Relaxed crystal structures

Ag4TiNb3O12 (R3c), relaxed in r2SCAN:
{"group": "R3c", "cell": {"a": 10.955, "c": 13.854}, "sites": [["Ag", "6a", 0, 0, 0.265], ["Ag", "18b", 0.4909, -0.015, 0.2716], ["Ti", "6a", 0, 0, 0.0251], ["Nb", "18b", 0.4999, -0.0063, 0.0239], ["O", "18b", 0.7161, 0.0037, 0.2613], ["O", "18b", 0.2141, -0.0035, 0.2605], ["O", "18b", 0.7097, 0.4986, 0.2613], ["O", "18b", 0.218, 0.5004, 0.2599]]}

Tl4RhNb3O14 (R-3m), relaxed in r2SCAN:
{"group": "R-3m", "cell": {"a": 7.434, "c": 18.015}, "sites": [["Tl", "3a", 0, 0, 0], ["Tl", "9d", 0.5, 0, 0.5], ["Rh", "3b", 0, 0, 0.5], ["Nb", "9e", 0.5, 0, 0], ["O", "6c", 0, 0, 0.1421], ["O", "18h", 0.132, 0.868, 0.4418], ["O", "18h", 0.2087, 0.7913, 0.9789]]}

KSr7Al4Nb4O24 (P-43m), relaxed in r2SCAN:
{"group": "P-43m", "cell": {"a": 7.79}, "sites": [["K", "1a", 0, 0, 0], ["Sr", "1b", 0.5, 0.5, 0.5], ["Sr", "3c", 0, 0.5, 0.5], ["Sr", "3d", 0.5, 0, 0], ["Al", "4e", 0.2504, 0.2504, 0.2504], ["Nb", "4e", 0.7519, 0.7519, 0.7519], ["O", "12i", 0.2542, 0.2542, 0.0048], ["O", "12i", 0.2508, 0.2508, 0.4958]]}

NaSr7Al4Nb4O24 (P-43m), relaxed in r2SCAN:
{"group": "P-43m", "cell": {"a": 7.774}, "sites": [["Na", "1a", 0, 0, 0], ["Sr", "1b", 0.5, 0.5, 0.5], ["Sr", "3c", 0, 0.5, 0.5], ["Sr", "3d", 0.5, 0, 0], ["Al", "4e", 0.25, 0.25, 0.25], ["Nb", "4e", 0.7533, 0.7533, 0.7533], ["O", "12i", 0.2522, 0.2522, 0.0053], ["O", "12i", 0.25, 0.25, 0.4958]]}

Sr8MgAl3Nb4O24 (Pm-3m), relaxed in r2SCAN:
{"group": "Pm-3m", "cell": {"a": 7.838}, "sites": [["Sr", "8g", 0.249, 0.249, 0.249], ["Mg", "1a", 0, 0, 0], ["Al", "3c", 0, 0.5, 0.5], ["Nb", "3d", 0.5, 0, 0], ["Nb", "1b", 0.5, 0.5, 0.5], ["O", "6e", 0.2543, 0, 0], ["O", "6f", 0.2462, 0.5, 0.5], ["O", "12h", 0.2559, 0.5, 0]]}

Sr8MgAl3Nb4O24 (P4/m), relaxed in r2SCAN:
{"group": "P4/m", "cell": {"a": 7.836, "c": 7.841}, "sites": [["Sr", "8l", 0.2491, 0.2489, 0.2491], ["Mg", "1a", 0, 0, 0], ["Al", "1c", 0.5, 0.5, 0], ["Al", "2f", 0, 0.5, 0.5], ["Nb", "1b", 0, 0, 0.5], ["Nb", "1d", 0.5, 0.5, 0.5], ["Nb", "2e", 0, 0.5, 0], ["O", "2g", 0, 0, 0.2544], ["O", "2h", 0.5, 0.5, 0.2463], ["O", "4i", 0, 0.5, 0.2558], ["O", "4j", 0.2545, 0.0113, 0], ["O", "4j", 0.2558, 0.4895, 0], ["O", "4k", 0.2559, 0.9965, 0.5], ["O", "4k", 0.2462, 0.5036, 0.5]]}

KSr15MgAl7Nb8O48 (R3m), relaxed in r2SCAN:
{"group": "R3m", "cell": {"a": 11.05, "c": 27.074}, "sites": [["K", "3a", 0, 0, 0.3749], ["Sr", "3a", 0, 0, 0.6251], ["Sr", "3a", 0, 0, 0.1245], ["Sr", "3a", 0, 0, 0.8755], ["Sr", "9b", 0.8347, 0.1653, 0.0419], ["Sr", "9b", 0.1667, 0.8333, 0.9587], ["Sr", "9b", 0.4994, 0.5006, 0.1247], ["Sr", "9b", 0.4992, 0.5008, 0.8746], ["Mg", "3a", 0, 0, 0.0003], ["Al", "3a", 0, 0, 0.4999], ["Al", "9b", 0.8338, 0.1662, 0.1666], ["Al", "9b", 0.1665, 0.8335, 0.3334], ["Nb", "9b", 0.1687, 0.8313, 0.0831], ["Nb", "9b", 0.8326, 0.1674, 0.9165], ["Nb", "3a", 0, 0, 0.2511], ["Nb", "3a", 0, 0, 0.7499], ["O", "9b", 0.0854, 0.9146, 0.0432], ["O", "9b", 0.9145, 0.0855, 0.9573], ["O", "9b", 0.2509, 0.7491, 0.1276], ["O", "9b", 0.7477, 0.2523, 0.8742], ["O", "9b", 0.0861, 0.9139, 0.291], ["O", "9b", 0.9153, 0.0847, 0.2075], ["O", "9b", 0.9156, 0.0844, 0.7076], ["O", "9b", 0.0847, 0.9153, 0.7924], ["O", "18c", 0.9971, 0.7477, 0.1262], ["O", "18c", 0.0029, 0.2522, 0.8739], ["O", "18c", 0.3376, 0.9221, 0.0411], ["O", "18c", 0.6628, 0.0827, 0.9589]]}

KSr15MgAl7Nb8O48 (Cm), relaxed in r2SCAN:
{"group": "Im", "cell": {"a": 11.147, "b": 11.074, "c": 15.579, "beta": 90.01}, "sites": [["K", "2a", 0.2551, 0, 0.1195], ["Sr", "2a", 0.2609, 0, 0.3818], ["Sr", "2a", 0.2496, 0, 0.625], ["Sr", "2a", 0.2474, 0, 0.8773], ["Sr", "2a", 0.7466, 0, 0.122], ["Sr", "2a", 0.7371, 0, 0.3832], ["Sr", "2a", 0.7492, 0, 0.6233], ["Sr", "2a", 0.7506, 0, 0.8766], ["Sr", "4b", 0.0035, 0.2533, 0.1188], ["Sr", "4b", 0.0015, 0.2518, 0.3793], ["Sr", "4b", 0.4963, 0.2492, 0.1241], ["Sr", "4b", 0.4988, 0.25, 0.3764], ["Mg", "2a", 0.0023, 0, 0], ["Al", "2a", 0.0012, 0, 0.4996], ["Al", "2a", 0.4988, 0, 0], ["Al", "2a", 0.5, 0, 0.5008], ["Al", "4b", 0.2523, 0.2531, 0.2499], ["Al", "4b", 0.735, 0.2584, 0.2497], ["Nb", "2a", 0.0303, 0, 0.2492], ["Nb", "2a", -0.0058, 0, 0.7488], ["Nb", "2a", 0.4951, 0, 0.2485], ["Nb", "2a", 0.5013, 0, 0.7505], ["Nb", "4b", 0.2528, 0.25, -0.0004], ["Nb", "4b", 0.7493, 0.2491, 0.0013], ["O", "4b", 0.8571, 0.0686, 0.2582], ["O", "2a", -0.0011, 0, 0.1298], ["O", "2a", 0.0249, 0, 0.3769], ["O", "2a", -0.0129, 0, 0.6215], ["O", "2a", 0.0047, 0, 0.8708], ["O", "2a", 0.4992, 0, 0.1223], ["O", "2a", 0.5001, 0, 0.3781], ["O", "2a", 0.4954, 0, 0.6234], ["O", "2a", 0.5026, 0, 0.877], ["O", "4b", 0.2568, 0.2579, 0.1258], ["O", "4b", 0.2433, 0.2474, 0.3742], ["O", "4b", 0.759, 0.2412, 0.1318], ["O", "4b", 0.75, 0.2444, 0.3678], ["O", "4b", 0.128, 0.1327, -0.0044], ["O", "4b", 0.38, 0.1257, -0.0049], ["O", "4b", 0.6214, 0.1235, 0.0015], ["O", "4b", 0.8718, 0.128, -0.0024], ["O", "4b", 0.124, 0.1403, 0.2471], ["O", "4b", 0.3706, 0.1279, 0.2537], ["O", "4b", 0.6202, 0.1301, 0.2485], ["O", "4b", 0.1237, 0.1229, 0.5087], ["O", "4b", 0.3762, 0.1223, 0.5006], ["O", "4b", 0.6229, 0.1214, 0.5021], ["O", "4b", 0.8798, 0.1214, 0.4926], ["O", "4b", 0.1244, 0.1241, 0.7439], ["O", "4b", 0.3752, 0.1349, 0.7515], ["O", "4b", 0.628, 0.1238, 0.7486], ["O", "4b", 0.8711, 0.1278, 0.7535]]}
